Relaxed structures from a DFT study of the aqueous cleavage of the Si-N bond of Si(NHSiH3)2(NH2)-NH2 (a cluster model of silicon nitride) by water; 3 further explicit waters

They can include metastable forms and fragments. Learned potentials proposed many of the starting structures.

The reactants' complex (20 H, 4 N, 4 O and 3 Si atoms, singlet), relaxed in B3LYP-D4 in a continuum of water:
31
pbc="F F F"
N 0.068 -1.182 -1.284
Si 0.982 0.057 -0.482
N 2.636 -0.431 -0.403
Si 3.366 -1.877 -1.007
N 0.474 0.311 1.13
Si 1.204 -0.332 2.557
N 0.653 1.505 -1.386
O -2.008 2.246 -1.005
O -2.205 1.86 1.767
O -2.676 -0.475 -1.159
O -3.136 -0.779 1.513
H 0.061 -2.101 -0.84
H 0.228 -1.309 -2.286
H 3.288 0.236 0.015
H 3.283 -1.989 -2.488
H 2.719 -3.092 -0.447
H 4.797 -1.864 -0.614
H -0.393 0.838 1.286
H 2.527 0.279 2.858
H 1.416 -1.801 2.467
H 0.293 -0.051 3.695
H 0.762 1.425 -2.399
H 1.179 2.328 -1.084
H -2.236 3.004 -1.564
H -1.043 2.044 -1.185
H -2.192 2.107 0.817
H -2.596 0.958 1.772
H -1.726 -0.76 -1.227
H -2.616 0.505 -1.198
H -3.025 -0.735 0.527
H -4.083 -0.926 1.654

The products' complex (20 H, 4 N, 4 O and 3 Si atoms, singlet), relaxed in B3LYP-D4 in a continuum of water:
31
pbc="F F F"
N 0.586 -2.069 -0.332
Si -0.316 -0.598 -0.151
N -1.716 -0.547 -1.158
Si -2.546 0.813 -1.828
N -0.82 -0.473 1.482
Si -2.437 -0.316 2.061
N 1.081 1.244 -3.082
O 1.654 2.18 1.49
O 2.727 -2.023 1.486
O 0.672 0.655 -0.529
O 1.797 -0.036 3.221
H 0.802 0.474 -3.695
H 1.013 -2.226 -1.247
H -2.095 -1.46 -1.418
H -2.279 0.992 -3.282
H -2.096 2.034 -1.12
H -4.016 0.662 -1.668
H -0.082 -0.43 2.192
H -2.378 -0.183 3.539
H -3.28 -1.495 1.729
H -3.135 0.876 1.509
H 0.104 -2.926 -0.054
H 2.057 1.456 -3.299
H 0.85 0.879 -1.518
H 0.532 2.059 -3.369
H 2.169 -0.733 2.634
H 2.526 2.512 1.23
H 1.994 -2.041 0.808
H 3.51 -1.727 0.998
H 1.326 1.673 0.705
H 1.797 0.774 2.665

An intermediate (20 H, 4 N, 4 O and 3 Si atoms, singlet), relaxed in B3LYP-D4 in a continuum of water:
31
pbc="F F F"
N 1.489 0.211 0.783
Si -0.233 0.603 0.714
N -0.851 1.216 -0.8
Si -1.681 0.246 -1.954
N -1.188 0.732 2.169
Si -2.097 -0.565 2.842
N 0.397 2.584 1.095
O -0.785 -1.004 0.405
O 1.909 -1.945 -2.716
O 1.081 -2.971 -0.306
O 2.505 0.532 -1.759
H 2.095 0.785 1.368
H 2.121 0.448 -0.83
H -0.768 2.201 -1.041
H -0.877 -0.865 -2.526
H -2.962 -0.338 -1.474
H -2.027 1.15 -3.091
H -1.234 1.609 2.683
H -2.7 -0.044 4.105
H -3.227 -1.042 2.002
H -1.287 -1.755 3.217
H 1.703 -0.767 0.976
H 0.852 2.688 2.006
H -0.132 -1.692 0.162
H 1.066 2.917 0.395
H 0.667 -3.833 -0.462
H 1.093 -1.851 -3.231
H 1.385 -2.666 -1.197
H -0.386 3.244 1.086
H 2.126 -1.021 -2.424
H 1.948 1.193 -2.196

An intermediate (20 H, 4 N, 4 O and 3 Si atoms, singlet), relaxed in B3LYP-D4 in a continuum of water:
31
pbc="F F F"
N 1.787 1.718 1.537
Si 0.462 0.333 0.662
N 1.291 -0.899 1.575
Si 0.873 -2.564 1.708
N 1.099 0.875 -0.872
Si 0.862 0.082 -2.382
N -0.817 1.303 1.398
O -3.001 0.263 -1.142
O -1.2 -3.101 -1.473
O -0.63 -0.82 -0.055
O -1.992 2.782 -0.618
H 2.763 1.53 1.288
H 1.742 1.714 2.56
H 2.112 -0.637 2.114
H 1.812 -3.166 2.696
H 1.021 -3.332 0.443
H -0.508 -2.8 2.204
H 1.785 1.627 -0.899
H 1.7 0.803 -3.381
H -0.538 0.117 -2.879
H 1.295 -1.34 -2.392
H 1.593 2.679 1.241
H -0.588 1.916 2.179
H -2.958 0.052 -2.087
H -1.653 0.776 1.648
H -1.308 3.021 -1.263
H -0.436 -3.695 -1.502
H -2.717 1.208 -1.081
H -0.888 -2.325 -0.948
H -1.495 2.323 0.126
H -1.466 -0.443 -0.404

An intermediate (20 H, 4 N, 4 O and 3 Si atoms, singlet), relaxed in B3LYP-D4 in a continuum of water:
31
pbc="F F F"
N -0.724 -1.591 -1.755
Si -0.261 -0.277 -0.291
N -0.006 0.975 -1.469
Si -0.03 1.059 -3.197
N -1.874 -0.444 0.362
Si -3.334 0.18 -0.306
N 0.261 0.961 1.155
O 2.487 -1.035 2.108
O 0.454 -0.674 3.675
O 0.881 -1.374 0.144
O 3.273 1.243 1.142
H -1.521 -1.362 -2.358
H 0.066 -1.823 -2.366
H 0.245 1.879 -1.068
H -1.36 0.703 -3.759
H 0.304 2.45 -3.584
H 0.952 0.131 -3.821
H -1.903 -0.547 1.379
H -4.499 -0.455 0.361
H -3.369 -0.123 -1.76
H -3.492 1.656 -0.166
H -0.975 -2.464 -1.283
H 1.244 1.267 1.084
H 1.528 -1.236 0.933
H -0.325 1.799 1.173
H 3.074 0.318 1.513
H 1.307 -0.87 3.156
H 0.737 -0.171 4.452
H 0.172 0.516 2.083
H 3.091 -1.782 2.22
H 3.594 1.092 0.242

An intermediate (20 H, 4 N, 4 O and 3 Si atoms, singlet), relaxed in B3LYP-D4 in a continuum of water:
31
pbc="F F F"
N -0.015 1.772 0.569
Si 0.057 -0.134 -0.239
N 1.681 -0.332 0.358
Si 2.731 0.637 1.328
N -0.07 0.561 -1.841
Si 1.231 0.787 -2.943
N 0.16 -1.988 -1.032
O -2.55 -2.798 0.597
O -3.379 1.075 0.35
O -1.275 -0.503 0.58
O -1.086 -0.2 3.219
H 0.678 2.44 0.221
H 0.009 1.802 1.593
H 2.104 -1.235 0.151
H 2.153 0.941 2.666
H 3.038 1.948 0.696
H 3.996 -0.115 1.514
H -0.851 1.205 -1.971
H 2.21 1.839 -2.54
H 0.69 1.173 -4.272
H 1.995 -0.481 -3.073
H -0.929 2.154 0.312
H 0.24 -2.719 -0.318
H -2.058 -1.918 0.591
H 0.925 -2.136 -1.697
H -3.3 -2.658 1.193
H -3.787 0.851 -0.498
H -2.584 0.465 0.421
H -0.708 -2.175 -1.542
H -1.143 -0.314 2.224
H -0.166 0.054 3.383
